Relaxed structures from a DFT study of a Si vacancy near the interface of SiO2 on Si0.75Ge0.25(001) strained to Si

They can include metastable forms and reference structures, such as a clean host or a free molecule. Learned potentials proposed many of the starting structures, and made any amorphous part.

A periodic cell (Ge20H6O69Si112, charge +2), relaxed in r2SCAN:
207
Lattice="10.8886 0 0 0 10.8886 0 0.5327 0.1803 30.2467" pbc="T T T"
O 2.839 8.192 0.167
O 8.354 2.696 0.269
Si 4.434 4.114 0.624
Si 1.69 7.09 0.597
Si 3.96 9.316 0.619
Si 1.298 1.275 0.709
Si 7.481 7.378 0.747
Si 9.169 9.109 0.744
Si 7.273 1.555 0.769
Si 9.469 3.764 0.844
Si 2.858 5.411 1.864
Si 5.613 8.205 1.929
Si 2.851 0.037 1.968
Si 8.344 5.521 1.961
Si 0.119 8.197 1.956
Si 5.708 2.772 2.057
Si 8.32 10.847 2.12
Si 0.077 2.587 2.207
Si 4.232 1.41 3.317
Si 1.527 4.072 3.319
Si 4.267 6.777 3.269
Si 1.492 9.539 3.328
Si 7.034 4.151 3.398
Si 9.722 6.805 3.361
Si 6.859 9.551 3.406
Si 9.623 1.28 3.558
Si 2.922 8.186 4.627
Si 2.902 2.764 4.711
Ge 0.151 5.411 4.746
Si 8.3 8.169 4.691
Ge 5.527 0.036 4.784
Si 8.331 2.787 4.819
Ge 5.603 5.443 4.782
Ge 0.176 10.791 4.859
Ge 1.543 1.397 6.146
Ge 1.561 6.827 6.093
Si 4.175 9.509 6.129
Ge 6.928 1.436 6.178
Si 4.209 4.098 6.156
Si 9.702 4.109 6.226
Ge 7.034 6.848 6.226
Si 9.537 9.488 6.181
Si 0.243 8.314 7.374
Si 0.139 2.712 7.548
Si 2.873 5.458 7.539
Si 5.545 8.192 7.525
Si 2.875 10.889 7.521
Si 5.573 2.804 7.552
Si 8.28 10.917 7.557
Si 8.434 5.488 7.673
Si 4.193 1.422 8.854
Si 9.634 1.388 8.92
Si 1.471 4.107 8.859
Si 6.983 4.124 8.928
Si 4.199 6.84 8.906
Si 1.49 9.55 8.904
Si 6.914 9.531 8.871
Ge 10.81 5.482 10.103
Si 8.278 2.738 10.303
Si 2.848 2.763 10.279
Ge 5.549 5.441 10.291
Si 2.831 8.192 10.268
Si 8.242 8.168 10.253
Ge 5.502 10.922 10.287
Ge 10.981 10.876 10.293
Ge 1.404 6.795 11.581
Si 9.602 9.462 11.625
Ge 1.518 1.381 11.675
Ge 6.866 1.418 11.709
Si 4.191 4.076 11.688
Si 9.615 4.102 11.665
Ge 6.956 6.811 11.7
Si 4.139 9.566 11.674
Si 11.029 2.754 13.018
Si 2.843 5.438 13.018
Si 10.91 8.099 13.008
Si 5.532 8.254 12.998
Si 8.196 10.819 12.975
Si 8.312 5.428 13.11
Si 2.837 10.909 13.133
Si 5.507 2.79 13.166
Si 9.591 1.308 14.214
Si 4.227 6.882 14.342
Si 1.405 9.428 14.305
Si 1.531 4.07 14.398
Si 6.87 9.524 14.431
Si 6.947 4.134 14.508
Si 9.624 6.799 14.504
Si 4.164 1.416 14.556
Si 10.876 10.764 15.562
Si 8.355 2.648 15.687
Si 2.788 8.159 15.692
Ge 11.067 5.409 15.82
Ge 5.737 5.751 15.827
Si 8.248 8.21 15.811
Si 3.007 2.975 15.941
Ge 5.558 10.916 15.905
O 1.051 0.896 16.275
Si 10.057 3.609 16.976
Si 4.192 4.603 17.085
Si 1.796 6.574 17.122
Si 3.934 9.609 17.095
Si 9.401 9.76 17.09
Si 7.281 1.167 17.15
Si 0.79 1.996 17.444
O 2.295 2.625 17.428
Ge 6.914 7.185 17.508
O 3.008 5.603 17.638
O 8.351 10.908 17.632
H 2.992 10.551 17.76
O 5.014 3.986 18.338
H 9.604 3.978 18.327
O 6.791 2.025 18.438
O 1.092 7.227 18.426
O 9.998 8.981 18.395
Si 5.318 8.577 18.628
O 11.182 1.196 18.75
Si 6.311 3.417 19.116
O 7.539 4.485 19.133
O 9.575 6.438 19.162
Si 10.623 7.689 19.17
Si 8.004 6.031 19.391
O 5.914 9.878 19.443
O 4.752 7.536 19.763
Si 10.921 1.246 20.352
O 5.839 3.128 20.61
O 9.333 1.194 20.716
O 11.035 8.154 20.654
O 0.682 2.625 20.85
O 4.645 0.809 21.014
O 7.749 6.336 20.97
Si 5.636 10.428 20.957
O 0.707 10.789 20.965
O 3.258 2.994 21.242
Si 4.563 7.678 21.38
Si 4.71 2.361 21.477
O 1.585 4.987 21.626
Si 10.938 9.455 21.618
O 7.043 10.906 21.556
O 3.039 7.279 21.727
Si 8.596 0.269 21.843
Si 1.774 3.366 21.779
O 4.936 9.21 21.772
O 9.358 9.729 21.865
O 5.529 6.683 22.197
Si 7.022 6.116 22.417
Si 2.329 6.082 22.557
O 6.998 4.555 22.862
O 5.216 2.539 23.005
O 0.798 9.171 23.009
O 8.735 0.983 23.276
O 1.49 2.829 23.273
O 3.474 5.252 23.346
O 7.715 6.966 23.608
O 1.346 6.701 23.671
Si 6.215 3.511 23.837
H 1.948 3.222 24.023
Si 0.672 8.073 24.186
O 10.024 7.765 24.488
Si 8.096 1.218 24.732
O 7.213 2.574 24.693
O 5.355 4.383 24.898
Si 3.929 5.129 24.881
Si 8.595 7.226 24.941
O 7.197 10.809 25.153
O 1.365 8.627 25.52
O 2.768 4.205 25.55
O 4.048 6.583 25.564
O 9.329 1.441 25.758
O 8.753 5.825 25.762
O 7.961 8.365 25.914
O 5.443 8.844 25.958
Si 6.894 9.561 26.149
H 2.834 10.614 26.091
O 0.773 2.688 26.391
Si 4.547 7.674 26.652
Si 2.155 9.448 26.662
Si 2.052 3.563 26.843
Si 10.167 2.243 26.869
O 9.375 3.618 27.235
Si 8.984 5.196 27.232
O 3.255 8.414 27.298
O 3.13 2.616 27.591
O 5.296 4.167 27.664
O 6.948 10.185 27.658
O 1.645 4.775 27.828
O 5.407 6.851 27.77
O 1.106 9.964 27.794
O 5.406 1.464 27.986
O 10.19 6.026 27.968
O 10.361 1.208 28.116
O 7.616 5.373 28.073
Si 4.584 2.829 28.25
Si 6.032 5.464 28.324
Si 6.179 0.239 28.716
Si 0.602 5.522 28.794
Si 11.036 10.785 28.794
O 9.925 9.77 29.425
O 1.408 6.722 29.53
O 5.118 10.21 29.541
H 7.731 7.325 29.561
O 7.241 0.918 29.731
O 4.441 3.118 29.85
O 10.964 4.451 29.887
O 5.779 5.384 29.942
H 2.365 2.427 30
O 0.97 0.351 30.116

A periodic cell (Ge20H6O69Si112, charge +1, net moment 1 μB), relaxed in HSE06:
207
Lattice="10.8886 0 0 0 10.8886 0 0.5327 0.1803 30.2467" pbc="T T T"
O 2.836 8.153 0.207
O 8.338 2.675 0.302
Si 4.414 4.102 0.649
Si 1.675 7.062 0.634
Si 1.285 1.235 0.747
Si 3.95 9.281 0.672
Si 7.258 1.531 0.794
Si 7.465 7.344 0.803
Si 9.155 9.078 0.774
Si 9.461 3.729 0.886
Si 2.83 5.385 1.886
Si 8.341 5.489 1.997
Si 0.103 8.168 1.989
Si 5.593 8.167 1.992
Si 2.819 10.877 2.01
Si 5.683 2.74 2.064
Si 8.298 10.812 2.132
Si 0.052 2.535 2.241
Si 4.216 1.372 3.331
Si 1.509 4.032 3.338
Si 4.202 6.745 3.307
Si 7.013 4.112 3.404
Si 9.711 6.776 3.4
Si 1.465 9.506 3.382
Si 6.87 9.514 3.447
Si 9.616 1.197 3.59
Si 2.881 2.722 4.718
Si 2.854 8.139 4.7
Si 8.319 8.148 4.749
Si 8.315 2.725 4.795
Ge 0.148 5.381 4.778
Ge 5.559 5.406 4.756
Ge 5.509 10.884 4.796
Ge 0.122 10.71 4.935
Si 4.209 4.042 6.143
Si 4.149 9.482 6.147
Ge 1.516 1.363 6.156
Ge 6.935 1.379 6.177
Si 9.661 4.047 6.191
Ge 1.504 6.796 6.196
Ge 6.965 6.81 6.175
Si 9.614 9.33 6.333
Si 5.548 2.73 7.54
Si 11.02 2.718 7.546
Si 2.909 5.422 7.523
Si 5.539 8.173 7.52
Si 2.831 10.841 7.533
Si 8.32 10.877 7.547
Si 8.311 5.396 7.551
Si 10.975 7.96 7.783
Si 4.153 1.388 8.841
Si 1.485 4.123 8.84
Si 6.909 9.545 8.844
Si 9.644 1.381 8.911
Si 6.941 4.066 8.881
Si 4.2 6.833 8.907
Si 1.476 9.485 8.908
Ge 10.914 5.717 9.959
Ge 5.528 0.068 10.277
Si 2.858 2.783 10.258
Si 8.312 2.777 10.265
Ge 5.571 5.435 10.258
Si 2.882 8.227 10.283
Si 8.217 8.282 10.312
Ge 11.02 10.889 10.276
Si 9.665 4.236 11.524
Ge 1.478 6.827 11.601
Si 9.645 9.515 11.643
Ge 1.535 1.409 11.661
Ge 6.91 1.459 11.692
Si 4.213 4.089 11.669
Ge 6.966 6.815 11.675
Si 4.178 9.606 11.672
Si 11.035 2.847 12.922
Si 2.89 5.459 13.011
Si 10.952 8.13 13.001
Si 5.562 8.284 12.978
Si 8.226 10.862 12.975
Si 5.53 2.813 13.144
Si 8.357 5.46 13.059
Si 2.861 10.944 13.117
Si 9.631 1.386 14.163
Si 4.257 6.913 14.323
Si 1.429 9.474 14.294
Si 1.549 4.092 14.357
Si 6.895 9.549 14.412
Si 4.184 1.444 14.54
Si 6.982 4.168 14.46
Si 9.644 6.832 14.473
Si 10.89 10.823 15.52
Si 8.378 2.685 15.645
Si 2.812 8.191 15.67
Ge 11.093 5.438 15.771
Ge 5.77 5.775 15.795
Si 8.258 8.226 15.789
Si 3.005 2.998 15.909
Ge 5.579 10.937 15.881
O 1.052 0.91 16.304
Si 10.069 3.652 16.933
Si 4.208 4.623 17.034
Si 9.414 9.789 17.028
Si 7.307 1.197 17.106
Si 1.818 6.596 17.082
Si 3.961 9.631 17.079
Si 0.793 2.042 17.435
O 2.297 2.666 17.401
Ge 6.925 7.2 17.493
O 3.036 5.634 17.593
O 8.374 10.937 17.587
H 3.022 10.571 17.747
O 5.035 4.006 18.286
H 9.609 4.045 18.275
O 10.034 9.005 18.323
O 6.82 2.059 18.394
O 1.1 7.229 18.389
Si 5.331 8.592 18.617
O 11.182 1.285 18.766
Si 6.322 3.44 19.074
O 7.547 4.509 19.126
Si 10.639 7.721 19.119
O 9.579 6.483 19.155
Si 8.015 6.054 19.382
O 5.927 9.889 19.44
O 4.769 7.562 19.765
Si 10.914 1.299 20.36
O 5.826 3.139 20.56
O 11.057 8.207 20.595
O 9.33 1.241 20.739
O 0.668 2.666 20.889
Si 5.637 10.449 20.941
O 4.64 0.824 20.984
O 7.77 6.332 20.971
O 0.697 10.835 20.956
O 3.253 3.01 21.225
Si 4.707 2.377 21.437
Si 4.587 7.704 21.378
O 7.037 10.941 21.544
O 1.601 5.011 21.646
Si 10.93 9.486 21.575
O 3.071 7.29 21.734
Si 8.591 0.284 21.833
Si 1.784 3.392 21.793
O 4.941 9.239 21.768
O 9.345 9.743 21.8
O 5.566 6.729 22.203
Si 7.047 6.131 22.418
Si 2.345 6.112 22.568
O 6.981 4.574 22.87
O 5.217 2.551 22.961
O 0.76 9.193 22.977
O 8.734 0.933 23.293
O 1.524 2.848 23.285
O 3.474 5.277 23.369
O 7.767 6.956 23.609
O 1.351 6.748 23.659
Si 6.201 3.508 23.82
H 1.964 3.248 24.039
Si 0.675 8.118 24.174
O 10.044 7.793 24.533
Si 8.08 1.203 24.736
O 7.201 2.557 24.654
O 5.328 4.342 24.897
Si 3.917 5.114 24.902
Si 8.614 7.236 24.96
O 7.173 10.809 25.18
O 1.405 8.706 25.469
O 2.74 4.203 25.56
O 4.055 6.557 25.593
O 9.307 1.448 25.758
O 8.776 5.843 25.788
O 7.949 8.373 25.91
O 5.434 8.819 25.982
Si 6.874 9.556 26.171
H 2.861 10.645 26.18
O 0.757 2.673 26.405
Si 4.535 7.654 26.678
Si 2.155 9.461 26.68
Si 10.15 2.229 26.88
Si 2.03 3.555 26.857
O 9.364 3.609 27.235
Si 8.979 5.188 27.253
O 3.233 8.394 27.296
O 3.117 2.616 27.592
O 5.296 4.14 27.68
O 6.91 10.176 27.677
O 1.611 4.757 27.84
O 5.383 6.826 27.797
O 1.071 9.936 27.79
O 5.362 1.438 28.034
O 10.174 6.001 28.014
O 10.337 1.173 28.105
O 7.596 5.364 28.063
Si 4.562 2.818 28.276
Si 6.018 5.441 28.346
Si 6.154 0.219 28.757
Si 0.586 5.493 28.837
Si 11.016 10.76 28.806
O 9.919 9.744 29.453
O 1.4 6.687 29.562
H 7.706 7.287 29.62
O 5.119 10.182 29.597
O 7.23 0.909 29.74
O 4.396 3.132 29.859
O 10.955 4.417 29.922
O 5.774 5.354 29.957
O 0.966 0.344 30.102
H 2.385 2.388 30.062

A periodic cell (Ge20H6O69Si112, net moment 2 μB), relaxed in HSE06:
207
Lattice="10.8886 0 0 0 10.8886 0 0.5327 0.1803 30.2467" pbc="T T T"
O 2.834 8.184 0.19
O 8.335 2.702 0.289
Si 1.679 7.088 0.629
Si 1.296 1.268 0.735
Si 4.422 4.119 0.653
Si 3.952 9.307 0.662
Si 7.26 1.556 0.791
Si 7.478 7.371 0.798
Si 9.167 9.102 0.776
Si 9.453 3.766 0.873
Si 2.84 5.413 1.879
Si 2.832 0.023 1.996
Si 8.335 5.513 2.002
Si 0.114 8.192 1.992
Si 5.6 8.194 1.97
Si 5.689 2.762 2.07
Si 8.304 10.842 2.123
Si 0.059 2.587 2.207
Si 4.221 1.397 3.34
Si 1.517 4.061 3.332
Si 4.227 6.772 3.29
Si 7.007 4.137 3.419
Si 9.715 6.799 3.397
Si 1.485 9.542 3.37
Si 6.868 9.541 3.431
Si 9.621 1.263 3.553
Si 2.886 2.754 4.726
Si 2.89 8.17 4.674
Si 8.313 8.178 4.729
Si 8.317 2.75 4.803
Ge 0.158 5.402 4.774
Ge 5.555 5.436 4.774
Ge 5.519 10.906 4.802
Ge 0.137 10.797 4.875
Ge 1.534 6.841 6.145
Ge 1.529 1.394 6.168
Ge 6.936 1.397 6.197
Si 4.194 4.073 6.173
Si 9.665 4.07 6.193
Ge 6.985 6.825 6.181
Si 9.622 9.439 6.228
Si 4.172 9.497 6.159
Si 2.867 5.454 7.543
Si 5.565 8.18 7.538
Si 2.849 10.863 7.541
Si 11.007 2.732 7.559
Si 5.558 2.762 7.557
Si 8.366 5.449 7.575
Si 10.985 8.094 7.586
Si 8.311 10.866 7.557
Si 4.178 1.393 8.856
Si 9.639 1.371 8.919
Si 6.97 4.096 8.887
Si 1.403 4.182 8.874
Si 4.205 6.831 8.912
Si 7.021 9.431 8.894
Si 1.468 9.495 8.872
Ge 10.75 5.661 10.139
Si 8.477 7.979 10.191
Si 2.829 2.791 10.255
Si 8.294 2.751 10.283
Ge 5.581 5.438 10.277
Si 2.843 8.203 10.265
Ge 5.559 10.882 10.254
Ge 10.999 10.851 10.28
Si 9.632 4.13 11.643
Ge 1.45 6.804 11.62
Si 9.609 9.444 11.618
Ge 1.524 1.38 11.654
Ge 6.889 1.415 11.69
Si 4.206 4.078 11.667
Ge 7.001 6.825 11.673
Si 4.164 9.569 11.659
Si 11.032 2.762 12.984
Si 2.88 5.437 13.02
Si 10.944 8.126 13.016
Si 5.56 8.246 12.965
Si 8.224 10.811 12.954
Si 5.515 2.786 13.141
Si 8.315 5.421 13.097
Si 2.858 10.915 13.11
Si 9.61 1.31 14.191
Si 4.252 6.892 14.325
Si 1.428 9.453 14.31
Si 1.543 4.064 14.371
Si 6.877 9.528 14.403
Si 4.17 1.423 14.54
Si 6.953 4.131 14.487
Si 9.634 6.807 14.475
Si 10.886 10.777 15.551
Si 8.365 2.647 15.653
Si 2.81 8.164 15.679
Ge 11.083 5.419 15.778
Ge 5.75 5.751 15.813
Si 8.25 8.212 15.785
Si 3.001 2.979 15.918
Ge 5.573 10.919 15.878
O 1.042 0.886 16.318
Si 10.055 3.63 16.931
Si 9.399 9.761 17.047
Si 7.296 1.171 17.116
Si 4.191 4.605 17.052
Si 1.806 6.576 17.091
Si 3.96 9.612 17.08
Si 0.784 2.029 17.434
O 2.29 2.644 17.414
Ge 6.92 7.183 17.489
O 3.014 5.607 17.621
O 8.36 10.911 17.61
H 3.022 10.543 17.764
O 5.016 3.986 18.31
H 9.598 4.016 18.277
O 6.806 2.035 18.408
O 1.088 7.217 18.399
O 9.996 8.975 18.357
Si 5.333 8.578 18.615
O 11.178 1.279 18.776
Si 6.311 3.42 19.08
O 7.535 4.489 19.14
Si 10.624 7.693 19.13
O 9.577 6.445 19.174
Si 8.003 6.038 19.375
O 5.925 9.872 19.453
O 4.761 7.553 19.769
Si 10.908 1.283 20.363
O 5.825 3.121 20.574
O 11.043 8.18 20.611
O 9.323 1.224 20.742
O 0.661 2.643 20.916
Si 5.634 10.432 20.949
O 4.637 0.808 21.006
O 7.754 6.329 20.966
O 0.688 10.815 20.955
O 3.249 2.992 21.241
Si 4.706 2.363 21.449
Si 4.578 7.693 21.377
Si 10.923 9.468 21.577
O 7.032 10.924 21.561
O 1.596 4.994 21.656
O 3.059 7.282 21.734
Si 8.587 0.272 21.839
Si 1.781 3.375 21.807
O 4.934 9.225 21.78
O 9.341 9.732 21.82
O 5.55 6.715 22.207
Si 7.037 6.128 22.411
Si 2.338 6.102 22.569
O 6.982 4.572 22.87
O 5.215 2.547 22.974
O 0.765 9.184 22.977
O 8.736 0.939 23.293
O 1.529 2.843 23.306
O 3.473 5.275 23.37
O 7.752 6.963 23.601
O 1.346 6.736 23.664
Si 6.202 3.51 23.822
H 1.971 3.257 24.052
Si 0.671 8.11 24.173
O 10.036 7.791 24.52
Si 8.088 1.213 24.736
O 7.206 2.565 24.657
O 5.332 4.35 24.897
Si 3.922 5.123 24.902
Si 8.604 7.24 24.949
O 7.181 10.819 25.178
O 1.395 8.695 25.472
O 2.745 4.218 25.562
O 4.064 6.571 25.584
O 9.317 1.462 25.753
O 8.762 5.846 25.771
O 7.949 8.381 25.902
O 5.437 8.835 25.981
H 2.86 10.639 26.148
Si 6.879 9.568 26.172
O 0.764 2.692 26.408
Si 4.541 7.665 26.675
Si 2.153 9.465 26.671
Si 10.156 2.246 26.88
Si 2.036 3.575 26.863
O 9.367 3.626 27.225
Si 8.983 5.205 27.241
O 3.235 8.402 27.287
O 3.126 2.637 27.591
O 5.306 4.158 27.674
O 6.92 10.193 27.672
O 1.621 4.782 27.839
O 5.391 6.839 27.79
O 1.077 9.959 27.776
O 5.369 1.455 28.014
O 10.188 6.032 27.97
O 10.341 1.188 28.1
O 7.606 5.383 28.058
Si 4.574 2.835 28.274
Si 6.028 5.456 28.348
Si 6.159 0.24 28.752
Si 0.586 5.529 28.823
Si 11.025 10.777 28.805
O 9.933 9.761 29.447
O 1.4 6.72 29.549
H 7.731 7.312 29.611
O 5.119 10.201 29.576
O 7.229 0.94 29.729
O 4.415 3.146 29.855
O 10.925 4.459 29.891
H 2.388 2.412 30.034
O 5.785 5.369 29.954
O 0.985 0.367 30.087

A periodic cell (Ge20H6O69Si112, charge -1, net moment 1 μB), relaxed in HSE06:
207
Lattice="10.8886 0 0 0 10.8886 0 0.5327 0.1803 30.2467" pbc="T T T"
O 2.795 8.221 0.205
O 8.301 2.741 0.304
Si 4.393 4.161 0.695
Si 1.639 7.126 0.655
Si 3.915 9.341 0.69
Si 1.261 1.316 0.776
Si 7.23 1.594 0.821
Si 7.429 7.43 0.848
Si 9.132 9.162 0.829
Si 9.413 3.812 0.894
Si 2.794 5.456 1.918
Si 2.796 0.056 2.022
Si 8.303 5.564 2.028
Si 0.076 8.227 2.024
Si 5.541 8.237 2.03
Si 5.665 2.801 2.103
Si 8.274 0.02 2.183
Si 10.902 2.644 2.241
Si 4.184 1.437 3.358
Si 1.461 4.119 3.387
Si 6.979 4.189 3.449
Si 4.142 6.819 3.362
Si 9.676 6.841 3.44
Si 1.444 9.578 3.399
Si 6.838 9.58 3.467
Si 9.578 1.362 3.624
Si 2.849 2.797 4.743
Ge 5.481 0.058 4.817
Ge 5.515 5.478 4.792
Si 2.766 8.19 4.776
Si 8.279 8.217 4.779
Si 8.299 2.879 4.901
Ge 0.095 5.459 4.858
Ge 0.102 10.853 4.882
Ge 1.488 1.442 6.18
Ge 6.893 1.466 6.189
Si 4.149 4.12 6.185
Ge 6.941 6.84 6.211
Si 4.118 9.538 6.159
Si 9.61 9.507 6.248
Ge 1.361 6.906 6.331
Si 9.596 4.236 6.375
Si 8.272 0.045 7.522
Si 5.517 8.22 7.513
Si 2.828 10.906 7.542
Si 5.517 2.791 7.563
Si 10.981 2.774 7.585
Si 2.829 5.484 7.573
Si 8.302 5.684 7.845
Si 10.749 8.193 7.845
Si 7.053 9.415 8.819
Si 4.232 1.342 8.863
Si 9.634 1.374 8.92
Si 1.518 4.069 8.907
Si 6.932 4.098 8.895
Si 4.209 6.84 8.914
Si 1.47 9.544 8.879
Si 8.73 7.788 9.585
Ge 10.971 5.431 10.248
Ge 5.622 10.814 10.222
Si 2.918 2.707 10.264
Si 8.29 2.745 10.273
Ge 5.577 5.438 10.295
Si 2.846 8.208 10.252
Ge 11.006 10.866 10.297
Ge 7.185 6.849 11.446
Si 9.608 9.272 11.392
Ge 1.538 6.764 11.646
Si 4.216 9.526 11.641
Ge 1.571 1.35 11.665
Ge 6.929 1.357 11.671
Si 4.244 4.037 11.671
Si 9.674 4.037 11.675
Si 5.674 8.166 12.847
Si 8.29 10.675 12.827
Si 10.946 8.089 12.936
Si 11.07 2.688 13.011
Si 2.943 5.39 13.036
Si 8.343 5.42 13.015
Si 5.56 2.735 13.118
Si 2.905 10.865 13.093
Si 9.649 1.179 14.127
Si 4.356 6.848 14.268
Si 1.453 9.394 14.255
Si 6.92 9.473 14.328
Si 1.573 4.032 14.371
Si 7.008 4.1 14.425
Si 9.66 6.775 14.425
Si 4.204 1.388 14.522
Si 10.926 10.7 15.532
Si 8.407 2.571 15.555
Si 2.864 8.104 15.603
Si 8.275 8.173 15.743
Ge 11.099 5.395 15.752
Ge 5.804 5.697 15.789
Ge 5.625 10.867 15.818
Si 3.034 2.94 15.907
O 1.055 0.827 16.316
Si 10.071 3.576 16.859
Si 4.225 4.574 17.027
Si 3.996 9.566 17.008
Si 9.421 9.714 17.015
Si 7.336 1.137 17.059
Si 1.839 6.545 17.05
Si 0.802 1.993 17.404
O 2.313 2.596 17.398
Ge 6.953 7.15 17.469
O 3.044 5.576 17.595
O 8.401 10.885 17.58
H 3.062 10.504 17.688
H 9.551 3.935 18.191
O 6.846 2.022 18.346
O 5.046 3.973 18.304
O 9.999 8.932 18.343
O 1.124 7.205 18.363
Si 5.346 8.547 18.575
O 11.194 1.281 18.771
Si 6.348 3.391 19.047
O 7.567 4.464 19.147
Si 10.656 7.66 19.101
O 9.621 6.401 19.173
Si 8.037 6.016 19.361
O 5.92 9.848 19.426
O 4.751 7.539 19.741
Si 10.924 1.27 20.353
O 5.866 3.064 20.541
O 11.071 8.157 20.587
O 9.34 1.215 20.741
O 0.683 2.616 20.935
Si 5.637 10.411 20.919
O 0.698 10.793 20.94
O 4.638 0.785 20.999
O 7.784 6.32 20.958
O 3.277 2.996 21.207
Si 4.578 7.676 21.346
Si 4.727 2.346 21.419
Si 10.929 9.444 21.549
O 7.038 10.905 21.529
O 1.605 4.974 21.677
O 3.063 7.267 21.727
Si 8.592 0.25 21.818
Si 1.814 3.356 21.804
O 4.941 9.205 21.758
O 9.345 9.708 21.784
O 5.555 6.697 22.17
Si 7.045 6.128 22.391
Si 2.344 6.096 22.576
O 5.22 2.548 22.949
O 6.985 4.575 22.862
O 0.748 9.169 22.966
O 8.73 0.897 23.284
O 1.603 2.808 23.305
O 3.48 5.282 23.386
O 7.734 6.971 23.596
O 1.349 6.738 23.668
Si 6.202 3.509 23.805
H 2.02 3.244 24.052
Si 0.656 8.106 24.171
O 10.023 7.775 24.518
O 7.214 2.564 24.628
Si 8.092 1.212 24.724
O 5.331 4.334 24.894
Si 3.931 5.127 24.916
Si 8.579 7.249 24.949
O 7.175 10.836 25.194
O 1.362 8.708 25.474
O 2.746 4.24 25.587
O 4.088 6.577 25.59
O 9.326 1.486 25.729
O 8.718 5.859 25.781
O 7.933 8.401 25.898
O 5.422 8.859 26.003
Si 6.867 9.59 26.192
H 2.82 10.647 26.168
O 0.752 2.728 26.424
Si 4.53 7.681 26.689
Si 2.115 9.469 26.685
Si 10.142 2.267 26.878
Si 2.025 3.605 26.889
O 9.337 3.64 27.22
Si 8.957 5.222 27.252
O 3.205 8.402 27.28
O 3.11 2.665 27.621
O 5.289 4.185 27.698
O 6.902 10.222 27.689
O 5.377 6.865 27.811
O 1.039 9.957 27.794
O 1.606 4.814 27.86
O 5.35 1.483 28.048
O 10.172 6.05 27.958
O 10.316 1.199 28.088
O 7.589 5.403 28.084
Si 4.557 2.864 28.311
Si 6.01 5.482 28.38
Si 6.141 0.262 28.782
Si 0.56 5.559 28.84
Si 11.004 10.805 28.824
O 9.909 9.811 29.492
O 1.364 6.754 29.566
O 5.099 10.216 29.594
H 7.686 7.379 29.657
O 7.211 0.961 29.758
O 4.396 3.186 29.886
O 10.88 4.49 29.894
O 5.756 5.404 29.98
O 0.983 0.431 30.074
H 2.365 2.481 30.103
